Relaxed structures from a DFT study of F on Te's site at the coherent twin boundary on (111) in ZnTe (F-43m)

They can include metastable forms and reference structures, such as a clean host or a free molecule. Learned potentials proposed many of the starting structures, and made any amorphous part.

A guest at one site (FTe119Zn120, charge +1), relaxed in r2SCAN:
240
Lattice="12.9704 -7.4884 0 0 14.9769 0 0 0 35.3345" pbc="T T T"
Te 6.467 -3.719 2.64
Te 10.793 -3.735 2.631
Te 4.306 0.011 2.638
Te 8.629 0.011 2.638
Te 12.955 0.009 2.631
Te 10.778 3.748 2.64
Te 2.145 3.754 2.634
Te 6.467 3.754 2.638
Te 4.307 7.5 2.63
Te 8.627 7.5 2.632
Te 12.952 7.497 2.631
Te 2.141 11.245 2.632
Zn 8.626 -4.977 3.501
Zn 12.954 -4.984 3.507
Zn 2.142 -1.236 3.51
Zn 6.467 -1.222 3.533
Zn 10.792 -1.238 3.505
Zn 4.306 2.507 3.509
Zn 8.616 2.499 3.533
Zn 12.948 2.507 3.501
Zn 10.788 6.249 3.499
Zn 2.147 6.251 3.507
Zn 6.465 6.252 3.51
Zn 4.307 9.999 3.499
Te 8.618 -4.971 6.155
Te 12.947 -4.981 6.163
Te 2.14 -1.23 6.167
Te 6.46 -1.201 6.197
Te 10.786 -1.234 6.159
Te 4.293 2.514 6.171
Te 8.594 2.495 6.198
Te 12.938 2.511 6.155
Te 2.14 6.256 6.163
Te 6.458 6.251 6.167
Te 10.784 6.251 6.153
Te 4.302 10.001 6.152
Zn 4.304 -2.482 7.031
Zn 8.621 -2.475 7.038
Zn 12.946 -2.482 7.036
Zn 2.14 1.268 7.049
Zn 10.778 1.261 7.039
Zn 4.295 5.002 7.048
Zn 8.626 5.003 7.031
Zn 12.946 5.006 7.031
Zn 10.777 8.749 7.02
Zn 2.136 8.758 7.02
Zn 6.462 8.751 7.031
Zn 6.418 1.287 7.145
Te 8.616 -2.465 9.706
Te 12.951 -2.485 9.701
Te 2.112 1.256 9.726
Te 10.766 1.259 9.707
Te 4.291 5.032 9.726
Te 8.638 5.003 9.7
Te 12.945 5.007 9.7
Te 10.755 8.746 9.684
Te 2.126 8.779 9.683
Te 6.459 8.751 9.7
Te 4.309 12.483 9.701
Te 6.334 1.335 9.852
Zn 6.483 6.251 10.549
Zn 2.152 13.725 10.549
Zn 8.612 -4.968 10.578
Zn 12.905 -4.994 10.556
Zn 6.449 -1.209 10.556
Zn 10.792 -1.239 10.578
Zn 8.595 2.508 10.556
Zn 12.931 2.514 10.578
Zn 2.129 6.298 10.556
Zn 10.793 6.261 10.585
Zn 4.297 9.987 10.585
Zn 4.11 2.62 10.767
F 3.682 2.868 12.711
Te 8.681 -4.995 13.229
Te 6.544 -1.275 13.224
Te 10.824 -1.257 13.231
Te 0.012 2.469 13.198
Te 8.699 2.459 13.225
Te 2.19 6.246 13.198
Te 10.817 6.226 13.236
Te 6.486 6.284 13.216
Te 0.019 9.957 13.229
Te 4.34 9.985 13.236
Te 2.124 13.708 13.216
Zn 2.252 3.693 13.843
Zn 10.844 -3.748 14.125
Zn 10.864 3.734 14.136
Zn 0.02 7.46 14.125
Zn 4.309 7.503 14.148
Zn 8.679 7.503 14.131
Zn 12.95 7.494 14.149
Zn 2.165 11.198 14.131
Zn 6.522 11.189 14.136
Zn 8.69 -0.025 14.177
Zn 4.334 -0.567 14.322
Zn 6.983 4.02 14.323
Te 2.257 3.689 16.57
Te 6.519 -3.763 16.776
Te 10.853 -3.769 16.76
Te 4.353 -0.012 16.826
Te 8.703 -0.033 16.794
Te 6.51 3.723 16.826
Te 10.841 3.723 16.776
Te 0.043 7.461 16.761
Te 4.347 7.482 16.776
Te 8.67 7.471 16.773
Te 2.188 11.221 16.773
Te 0.017 14.958 16.776
Zn 2.155 1.27 17.637
Zn 0.096 4.937 17.574
Zn 4.301 4.986 17.637
Zn 8.693 -2.538 17.673
Zn 6.563 1.202 17.678
Zn 10.866 1.228 17.673
Zn 8.702 4.988 17.694
Zn 2.185 8.725 17.667
Zn 6.513 8.719 17.672
Zn 10.829 8.721 17.668
Zn 4.355 12.434 17.694
Zn 0.028 12.464 17.672
Te 0.051 4.962 20.235
Te 10.831 -6.254 20.303
Te 8.679 -2.517 20.305
Te 2.185 1.243 20.275
Te 6.51 1.233 20.307
Te 10.842 1.229 20.305
Te 4.339 4.973 20.275
Te 8.675 4.977 20.319
Te 2.184 8.723 20.303
Te 6.507 8.721 20.306
Te 0.023 12.468 20.306
Te 4.35 12.463 20.319
Zn 2.183 -1.253 21.183
Zn 6.519 -1.268 21.196
Zn 10.862 -1.279 21.162
Zn 0.025 2.488 21.18
Zn 4.34 2.485 21.184
Zn 8.679 2.476 21.196
Zn 2.181 6.221 21.18
Zn 6.499 6.223 21.183
Zn 10.837 6.232 21.201
Zn 0.027 9.973 21.199
Zn 4.344 9.963 21.201
Zn 8.67 9.966 21.199
Te 2.179 -1.253 23.823
Te 6.505 -1.259 23.832
Te 10.837 -1.265 23.808
Te 0.019 2.488 23.819
Te 4.34 2.486 23.822
Te 8.666 2.483 23.832
Te 2.178 6.227 23.819
Te 6.497 6.227 23.823
Te 10.825 6.231 23.836
Te 0.018 9.975 23.835
Te 4.339 9.973 23.836
Te 8.663 9.973 23.835
Zn 10.828 -3.754 24.719
Zn 0.017 -0.006 24.721
Zn 4.34 -0.009 24.72
Zn 8.675 -0.017 24.714
Zn 2.177 3.734 24.719
Zn 6.5 3.732 24.72
Zn 10.825 3.734 24.725
Zn 0.018 7.476 24.719
Zn 4.336 7.475 24.721
Zn 8.658 7.476 24.722
Zn 2.177 11.228 24.722
Zn 6.501 11.222 24.726
Te 6.493 -3.749 27.376
Te 10.818 -3.749 27.371
Te 0.009 -0.004 27.372
Te 4.333 -0.005 27.372
Te 8.659 -0.007 27.367
Te 2.171 3.739 27.371
Te 6.494 3.738 27.372
Te 10.817 3.739 27.376
Te 0.009 7.482 27.371
Te 4.331 7.482 27.372
Te 8.653 7.482 27.374
Te 2.17 11.23 27.374
Zn 8.656 -4.997 28.262
Zn 2.17 -1.251 28.264
Zn 6.495 -1.251 28.26
Zn 10.818 -1.254 28.262
Zn 0.009 2.492 28.262
Zn 4.331 2.492 28.261
Zn 8.655 2.489 28.26
Zn 2.169 6.235 28.262
Zn 6.492 6.235 28.264
Zn 10.816 6.237 28.262
Zn 0.008 9.979 28.262
Zn 4.33 9.98 28.262
Te 8.647 -4.991 30.906
Te 2.16 -1.248 30.908
Te 6.485 -1.247 30.905
Te 10.809 -1.248 30.906
Te 0 2.496 30.906
Te 4.323 2.496 30.906
Te 8.646 2.495 30.905
Te 2.162 6.24 30.906
Te 6.484 6.242 30.908
Te 10.808 6.241 30.906
Te -0.001 9.984 30.906
Te 4.323 9.985 30.906
Zn 10.808 -6.24 31.787
Zn 4.323 -2.495 31.786
Zn 8.646 -2.495 31.788
Zn 2.161 1.249 31.788
Zn 6.484 1.249 31.788
Zn 10.807 1.248 31.788
Zn 0 4.993 31.787
Zn 4.323 4.993 31.788
Zn 8.645 4.992 31.786
Zn 12.967 4.992 31.789
Zn 2.161 8.737 31.787
Zn 6.484 8.739 31.789
Te 10.799 -6.236 34.436
Te 4.313 -2.49 34.436
Te 8.639 -2.489 34.437
Te 12.963 -2.492 34.436
Te 2.153 1.253 34.437
Te 6.476 1.254 34.438
Te 10.799 1.252 34.438
Te 4.315 4.997 34.438
Te 8.636 4.998 34.436
Te 12.956 4.995 34.439
Te 2.153 8.742 34.436
Te 6.476 8.747 34.439
Zn 12.961 -7.484 35.313
Zn 6.475 -3.731 35.32
Zn 10.8 -3.739 35.313
Zn 4.314 0.006 35.317
Zn 8.636 0.007 35.318
Zn 12.962 0.005 35.313
Zn 2.153 3.749 35.315
Zn 6.476 3.749 35.317
Zn 10.793 3.747 35.32
Zn 4.315 7.495 35.312
Zn 8.635 7.495 35.314
Zn 2.15 11.24 35.314

A guest at one site (FTe119Zn120, charge +1), relaxed in r2SCAN:
240
Lattice="12.9704 -7.4884 0 0 14.9769 0 0 0 35.3345" pbc="T T T"
Zn 10.853 -3.743 0.004
Zn 2.193 11.257 0.004
Te 6.526 -3.741 2.625
Te 4.359 0.011 2.641
Te 8.684 0.006 2.624
Te 2.198 3.756 2.641
Te 6.528 3.759 2.619
Te 10.848 3.758 2.623
Te 0.032 7.508 2.625
Te 4.355 7.503 2.624
Te 8.687 7.501 2.623
Te 10.878 -3.749 2.669
Te 0.043 0.015 2.662
Te 2.201 11.28 2.669
Zn 8.692 -4.981 3.498
Zn 6.525 -1.246 3.493
Zn 10.846 -1.238 3.498
Zn 4.367 2.512 3.485
Zn 8.688 2.506 3.486
Zn 2.192 6.259 3.493
Zn 6.522 6.257 3.486
Zn 10.843 6.25 3.503
Zn 0.04 10.003 3.498
Zn 4.359 9.997 3.498
Zn 2.204 -1.197 3.582
Zn 0.074 2.493 3.582
Te 6.521 -1.253 6.147
Te 8.707 2.509 6.14
Te 4.435 2.551 6.14
Te 2.184 6.259 6.147
Te 6.535 6.271 6.14
Te 8.699 -4.979 6.156
Te 10.841 -1.233 6.154
Te 10.846 6.252 6.163
Te 0.047 10.008 6.156
Te 4.361 9.99 6.154
Te 2.215 -1.143 6.275
Te 0.126 2.474 6.275
Zn 10.865 -6.222 7.012
Zn 4.348 -2.496 7.009
Zn 8.683 -2.486 7.036
Zn 6.565 1.243 7.007
Zn 10.857 1.264 7.034
Zn 0.021 4.998 7.009
Zn 4.368 5.049 7.007
Zn 8.676 4.999 7.03
Zn 2.197 8.748 7.036
Zn 6.532 8.756 7.034
Zn 0.053 12.505 7.012
Zn 2.379 1.363 7.239
F 2.793 1.602 9.189
Te 4.381 -2.526 9.69
Te 8.653 -2.518 9.702
Te 6.476 1.213 9.659
Te 10.782 1.244 9.696
Te 0.011 5.043 9.69
Te 4.297 4.988 9.659
Te 8.637 4.977 9.694
Te 12.92 4.969 9.69
Te 2.154 8.739 9.702
Te 6.476 8.702 9.696
Te 10.771 8.69 9.69
Zn 4.231 2.433 10.309
Zn 6.523 -1.247 10.622
Zn 10.785 -1.233 10.606
Zn 8.615 2.486 10.592
Zn 12.942 2.453 10.606
Zn 6.469 6.203 10.592
Zn 2.189 6.259 10.622
Zn 4.333 9.943 10.606
Zn 8.604 9.968 10.606
Zn 10.77 6.208 10.65
Zn 12.48 -4.713 10.787
Zn 2.167 13.152 10.786
Te 4.234 2.436 13.036
Te 6.478 -1.27 13.247
Te 10.792 -1.268 13.245
Te 8.608 2.468 13.227
Te 12.943 2.475 13.244
Te 2.147 6.232 13.247
Te 6.448 6.208 13.226
Te 4.305 9.968 13.245
Te 8.623 9.959 13.244
Te 12.951 -5.016 13.291
Te 10.759 6.203 13.265
Te 2.139 13.713 13.29
Zn 6.396 3.684 14.041
Zn 4.336 0.017 14.104
Zn 8.634 -0.017 14.139
Zn 12.95 -0.02 14.141
Zn 2.189 3.734 14.104
Zn 10.768 3.698 14.141
Zn 12.899 7.439 14.143
Zn 4.309 7.473 14.139
Zn 8.594 7.464 14.141
Zn 6.465 11.212 14.141
Zn 10.761 -3.753 14.163
Zn 2.137 11.184 14.162
Te 4.306 -0.009 16.743
Te 2.152 3.722 16.743
Te 6.44 3.71 16.702
Te 10.787 -3.762 16.788
Te 8.631 -0.016 16.774
Te 12.955 -0.018 16.775
Te 10.782 3.72 16.773
Te 4.309 7.471 16.774
Te 8.619 7.466 16.773
Te 12.952 7.47 16.774
Te 2.142 11.212 16.787
Te 6.469 11.217 16.775
Zn 6.465 1.237 17.649
Zn 4.311 4.969 17.649
Zn 8.6 4.958 17.63
Zn 8.625 -2.507 17.671
Zn 12.963 -2.516 17.652
Zn 2.151 1.234 17.652
Zn 10.793 1.226 17.669
Zn 12.943 4.97 17.664
Zn 2.148 8.712 17.67
Zn 6.465 8.722 17.669
Zn 10.783 8.712 17.664
Zn 4.309 12.473 17.652
Te 8.637 -2.508 20.307
Te 12.965 -2.513 20.292
Te 2.152 1.235 20.291
Te 6.472 1.237 20.289
Te 10.799 1.234 20.305
Te 4.314 4.976 20.289
Te 8.624 4.972 20.277
Te 12.956 4.979 20.301
Te 2.153 8.723 20.306
Te 6.474 8.725 20.305
Te 10.796 8.721 20.301
Te 4.312 12.474 20.292
Zn 12.961 -5.007 21.184
Zn 6.474 -1.256 21.185
Zn 10.804 -1.263 21.187
Zn 4.313 2.484 21.183
Zn 8.634 2.483 21.183
Zn 12.961 2.483 21.19
Zn 2.155 6.224 21.185
Zn 6.473 6.225 21.183
Zn 10.786 6.221 21.178
Zn 4.314 9.978 21.187
Zn 8.637 9.972 21.19
Zn 2.15 13.718 21.184
Te 6.483 -1.254 23.827
Te 10.81 -1.257 23.828
Te -0.001 2.488 23.826
Te 4.32 2.488 23.825
Te 8.644 2.489 23.825
Te 12.969 2.489 23.831
Te 2.161 6.231 23.827
Te 6.483 6.232 23.825
Te 10.802 6.23 23.822
Te 4.322 9.98 23.828
Te 8.645 9.977 23.831
Te 2.159 13.722 23.826
Zn 10.809 -3.752 24.719
Zn 4.322 -0.007 24.719
Zn 8.647 -0.007 24.716
Zn 2.161 3.736 24.719
Zn 6.483 3.736 24.716
Zn 10.806 3.737 24.718
Zn 0.001 7.481 24.719
Zn 4.323 7.482 24.716
Zn 8.645 7.48 24.718
Zn 12.966 7.479 24.713
Zn 2.161 11.227 24.719
Zn 6.485 11.227 24.719
Te 6.495 -3.746 27.375
Te 10.818 -3.747 27.373
Te 0.008 -0.002 27.37
Te 4.333 -0.002 27.374
Te 8.656 -0.003 27.371
Te 2.17 3.744 27.374
Te 6.492 3.742 27.371
Te 10.816 3.743 27.373
Te 0.009 7.488 27.375
Te 4.331 7.487 27.371
Te 8.655 7.486 27.373
Te 2.17 11.232 27.373
Zn 8.658 -4.995 28.259
Zn 6.496 -1.25 28.262
Zn 2.17 -1.248 28.259
Zn 10.818 -1.25 28.259
Zn 0.01 2.494 28.259
Zn 4.332 2.494 28.259
Zn 8.655 2.494 28.256
Zn 2.171 6.241 28.262
Zn 6.493 6.238 28.256
Zn 10.819 6.24 28.259
Zn 0.009 9.985 28.26
Zn 4.332 9.984 28.259
Te 8.669 -4.992 30.908
Te 2.182 -1.244 30.907
Te 6.508 -1.249 30.911
Te 10.828 -1.245 30.906
Te 0.02 2.5 30.907
Te 4.341 2.499 30.906
Te 8.663 2.498 30.903
Te 2.179 6.249 30.911
Te 6.502 6.242 30.903
Te 10.83 6.245 30.907
Te 0.018 9.992 30.908
Te 4.342 9.988 30.906
Zn 10.832 -6.236 31.789
Zn 4.343 -2.493 31.785
Zn 8.672 -2.497 31.791
Zn 6.503 1.249 31.784
Zn 2.181 1.251 31.786
Zn 10.827 1.253 31.779
Zn 0.02 4.996 31.785
Zn 4.34 4.996 31.784
Zn 8.667 4.996 31.777
Zn 2.18 8.747 31.791
Zn 6.505 8.739 31.78
Zn 0.022 12.488 31.789
Te 10.844 -6.233 34.445
Te 4.354 -2.489 34.44
Te 8.688 -2.498 34.447
Te 2.19 1.256 34.441
Te 6.511 1.252 34.436
Te 10.835 1.257 34.431
Te 0.029 5.002 34.44
Te 4.347 4.999 34.436
Te 8.676 5 34.428
Te 6.514 8.741 34.431
Te 2.189 8.76 34.447
Te 0.032 12.495 34.445
Zn 6.519 -3.74 35.306
Zn 0.035 0.011 35.331
Zn 4.35 0.005 35.316
Zn 8.676 0.004 35.305
Zn 2.187 3.751 35.316
Zn 6.515 3.753 35.3
Zn 10.838 3.754 35.304
Zn 0.028 7.502 35.306
Zn 4.349 7.498 35.304
Zn 8.678 7.496 35.304

A guest at one site (FTe119Zn120, charge +1), relaxed in r2SCAN:
240
Lattice="12.9704 -7.4884 0 0 14.9769 0 0 0 35.3345" pbc="T T T"
Te 10.809 -3.746 2.625
Te 4.328 -0.004 2.626
Te 8.649 -0.002 2.623
Te 2.165 3.742 2.626
Te 6.491 3.741 2.626
Te 10.815 3.742 2.625
Te 0.001 7.488 2.625
Te 4.329 7.486 2.624
Te 8.655 7.486 2.626
Te 2.167 11.226 2.626
Te 6.489 11.227 2.625
Te 0.004 14.972 2.624
Zn 6.491 -1.254 3.494
Zn 10.81 -1.25 3.495
Zn 0 2.492 3.489
Zn 4.328 2.493 3.489
Zn 8.655 2.493 3.494
Zn 2.165 6.241 3.489
Zn 6.492 6.24 3.493
Zn 10.815 6.236 3.503
Zn 0.004 9.984 3.503
Zn 4.329 9.98 3.503
Zn 8.649 9.98 3.503
Zn 2.165 13.722 3.493
Te 12.965 -4.994 6.145
Te 2.16 6.245 6.145
Te 6.498 6.239 6.149
Te 2.169 13.717 6.149
Te 6.492 -1.262 6.151
Te 10.807 -1.248 6.15
Te 4.33 2.492 6.159
Te 8.662 2.496 6.151
Te 10.819 6.236 6.16
Te 0.006 9.987 6.16
Te 4.332 9.977 6.16
Te 8.647 9.977 6.16
Zn 8.654 -2.505 7.039
Zn 2.149 1.236 6.999
Zn 6.511 1.233 7.007
Zn 10.82 1.245 7.039
Zn -0.001 4.992 7.008
Zn 4.327 5.009 6.999
Zn 8.656 4.99 7.034
Zn 2.165 8.739 7.037
Zn 10.808 8.731 7.037
Zn 4.33 12.473 7.034
Zn 6.49 8.727 7.05
Zn 0.011 12.481 7.05
Te 8.653 -2.509 9.706
Te 12.949 -2.484 9.677
Te 2.116 1.219 9.689
Te 6.545 1.214 9.696
Te 10.823 1.25 9.706
Te 4.326 5.047 9.689
Te 8.665 4.996 9.701
Te 2.166 8.738 9.704
Te 6.491 8.711 9.72
Te 10.809 8.732 9.704
Te 0.025 12.489 9.719
Te 4.33 12.463 9.701
Zn 4.332 2.491 9.964
Zn 12.945 -4.953 10.559
Zn 6.484 -1.294 10.598
Zn 10.794 -1.24 10.6
Zn 8.686 2.52 10.598
Zn 2.115 6.242 10.559
Zn 6.526 6.227 10.636
Zn 10.829 6.237 10.6
Zn 0.009 9.991 10.602
Zn 4.336 9.968 10.6
Zn 8.645 9.974 10.602
Zn 2.194 13.7 10.636
Te 12.932 -5.027 13.215
Te 10.845 -1.268 13.243
Te 6.526 -1.237 13.235
Te 8.658 2.456 13.235
Te 10.818 6.241 13.243
Te 2.173 6.292 13.215
Te 8.609 9.931 13.247
Te 0.029 10.046 13.247
Te 4.328 9.977 13.243
Te 2.3 -1.102 13.27
Te 6.429 6.049 13.27
F 4.99 2.112 13.77
Zn 10.755 -3.772 14.132
Zn 8.698 -0.029 14.133
Zn 12.969 0.062 14.132
Zn 10.802 3.751 14.136
Zn 8.595 7.401 14.126
Zn 4.378 7.479 14.145
Zn 6.477 11.236 14.136
Zn 2.213 11.324 14.126
Zn 0.036 14.936 14.145
Zn 4.532 0.204 14.18
Zn 6.414 3.464 14.18
Zn 1.672 4.028 14.326
Te 6.488 -3.738 16.774
Te 10.805 -3.748 16.772
Te 4.341 0.034 16.794
Te 8.65 0 16.777
Te 2.169 3.742 16.825
Te 6.466 3.714 16.794
Te 10.806 3.741 16.774
Te 0.003 7.497 16.772
Te 4.325 7.501 16.777
Te 8.634 7.477 16.766
Te 12.962 7.484 16.777
Te 2.167 11.252 16.766
Zn 4.329 -2.486 17.655
Zn 8.647 -2.491 17.67
Zn 12.947 -2.481 17.685
Zn 2.148 1.214 17.678
Zn 6.502 1.24 17.722
Zn 10.806 1.248 17.67
Zn 4.348 5.025 17.679
Zn 8.642 4.984 17.655
Zn 12.968 4.986 17.669
Zn 6.491 8.745 17.669
Zn 10.794 8.731 17.659
Zn 2.16 8.755 17.659
Te 4.326 -2.487 20.296
Te 8.649 -2.498 20.307
Te 12.966 -2.492 20.314
Te 6.497 1.244 20.343
Te 2.162 1.251 20.31
Te 10.813 1.25 20.307
Te 4.323 4.994 20.31
Te 8.642 4.989 20.296
Te 2.165 8.744 20.298
Te 6.487 8.739 20.305
Te 10.806 8.733 20.298
Te 0 12.481 20.305
Zn 8.649 -4.993 21.194
Zn 12.964 -4.994 21.191
Zn 6.488 -1.258 21.206
Zn 2.163 -1.25 21.193
Zn 10.802 -1.242 21.2
Zn 4.327 2.496 21.199
Zn 8.659 2.502 21.206
Zn 2.162 6.25 21.191
Zn 6.489 6.243 21.193
Zn 10.805 6.237 21.187
Zn 0.004 9.986 21.194
Zn 4.326 9.992 21.187
Te 8.65 -4.993 23.833
Te 6.488 -1.252 23.841
Te 2.164 -1.248 23.831
Te 10.81 -1.247 23.837
Te 0.001 2.497 23.83
Te 4.325 2.497 23.836
Te 8.653 2.499 23.841
Te 2.163 6.243 23.83
Te 6.488 6.241 23.831
Te 10.81 6.24 23.827
Te 0.004 9.986 23.833
Te 4.327 9.987 23.827
Zn 10.81 -3.745 24.723
Zn 0.001 -0.001 24.719
Zn 4.325 -0.001 24.724
Zn 8.649 0 24.727
Zn 2.162 3.746 24.721
Zn 6.488 3.746 24.724
Zn 10.815 3.747 24.726
Zn 0.003 7.49 24.723
Zn 4.326 7.491 24.719
Zn 8.651 7.487 24.722
Zn 2.166 11.233 24.722
Zn 6.488 11.229 24.726
Te 6.489 -3.747 27.377
Te 10.812 -3.745 27.375
Te 0.003 0 27.372
Te 4.326 0 27.375
Te 8.65 0 27.378
Te 2.164 3.744 27.373
Te 6.488 3.744 27.375
Te 10.814 3.745 27.377
Te 0.003 7.488 27.375
Te 4.327 7.488 27.372
Te 8.651 7.487 27.374
Te 2.166 11.232 27.374
Zn 8.651 -4.994 28.26
Zn 2.164 -1.249 28.259
Zn 6.488 -1.25 28.261
Zn 10.813 -1.249 28.261
Zn 0.003 2.495 28.259
Zn 4.326 2.496 28.259
Zn 8.651 2.497 28.26
Zn 2.166 6.24 28.259
Zn 6.488 6.24 28.259
Zn 10.813 6.241 28.261
Zn 0.005 9.984 28.26
Zn 4.327 9.983 28.261
Te 8.651 -4.994 30.904
Te 2.165 -1.25 30.904
Te 6.488 -1.25 30.905
Te 10.813 -1.25 30.905
Te 0.004 2.494 30.904
Te 4.327 2.495 30.904
Te 8.65 2.495 30.905
Te 2.166 6.239 30.904
Te 6.489 6.239 30.904
Te 10.813 6.239 30.905
Te 0.004 9.983 30.904
Te 4.327 9.983 30.905
Zn 10.813 -6.242 31.782
Zn 4.327 -2.498 31.782
Zn 8.65 -2.498 31.781
Zn 2.166 1.246 31.781
Zn 6.488 1.247 31.781
Zn 10.812 1.247 31.781
Zn 0.004 4.99 31.782
Zn 4.327 4.991 31.781
Zn 8.651 4.991 31.782
Zn 2.166 8.734 31.782
Zn 6.489 8.735 31.782
Zn 0.004 12.479 31.782
Te 10.813 -6.242 34.431
Te 4.327 -2.499 34.433
Te 8.65 -2.499 34.431
Te 2.165 1.245 34.432
Te 6.488 1.246 34.431
Te 10.812 1.246 34.431
Te 0.004 4.99 34.433
Te 4.327 4.99 34.432
Te 8.651 4.99 34.433
Te 2.165 8.733 34.431
Te 6.49 8.734 34.431
Te 0.005 12.478 34.431
Zn 6.489 -3.748 35.306
Zn 10.811 -3.746 35.306
Zn 0.004 -0.003 35.305
Zn 4.327 -0.002 35.306
Zn 8.65 -0.002 35.304
Zn 2.166 3.741 35.305
Zn 6.489 3.742 35.306
Zn 10.813 3.742 35.306
Zn 0.003 7.487 35.306
Zn 4.328 7.487 35.305
Zn 8.652 7.486 35.307
Zn 2.166 11.229 35.307
